Relaxed structures from a DFT study of a free-standing 0.64 nm thick (110) film of IrAl (Pm-3m); 3 atomic layers, with 7.9 O atoms/nm² adsorbed in an ordered layer on the top face

They can include metastable forms, forms that only their symmetry keeps from distorting, and reference structures, such as a clean host or a free molecule. Many lattices were held, and may come from another functional.

A film (3 Al, 3 Ir and 1 O atoms), relaxed in PBEsol:
7
Lattice="2.994 0 0 0 4.2341 0 0 0 19.2" pbc="T T F"
Al 1.505 2.123 7.284
Ir 0.007 0.006 7.557
Al 1.503 0.001 9.556
Ir 0.006 2.119 9.586
Al 1.501 2.122 11.629
Ir 0.003 0.003 11.794
O 2.994 0.028 13.61

A film (3 Al, 3 Ir and 1 O atoms), relaxed in PBEsol:
7
Lattice="2.994 0 0 0 4.2341 0 0 0 19.2" pbc="T T F"
Al 1.288 2.065 7.503
Ir 2.786 4.175 7.592
Al 1.288 4.217 9.57
Ir 2.786 2.067 9.719
Ir 2.785 4.159 11.545
Al 1.287 1.995 12.095
O 2.783 2.543 12.965

A film (3 Al, 3 Ir and 1 O atoms), relaxed in PBEsol:
7
Lattice="2.994 0 0 0 4.2341 0 0 0 19.2" pbc="T T F"
Al 1.508 2.153 7.339
Ir 0.01 0.051 7.545
Al 1.504 4.205 9.522
Ir 0.005 2.077 9.655
Ir 0 3.913 11.69
Al 1.498 1.944 11.763
O 1.497 0.526 12.857

A film (3 Al, 3 Ir and 1 O atoms), relaxed in r2SCAN:
7
Lattice="2.994 0 0 0 4.2341 0 0 0 19.2" pbc="T T F"
Al 1.607 2.071 7.467
Ir 0.11 4.196 7.546
Al 1.607 4.153 9.532
Ir 0.11 2.072 9.664
Ir 0.11 4.221 11.513
Al 1.607 2.145 12.045
O 0.11 1.655 12.914
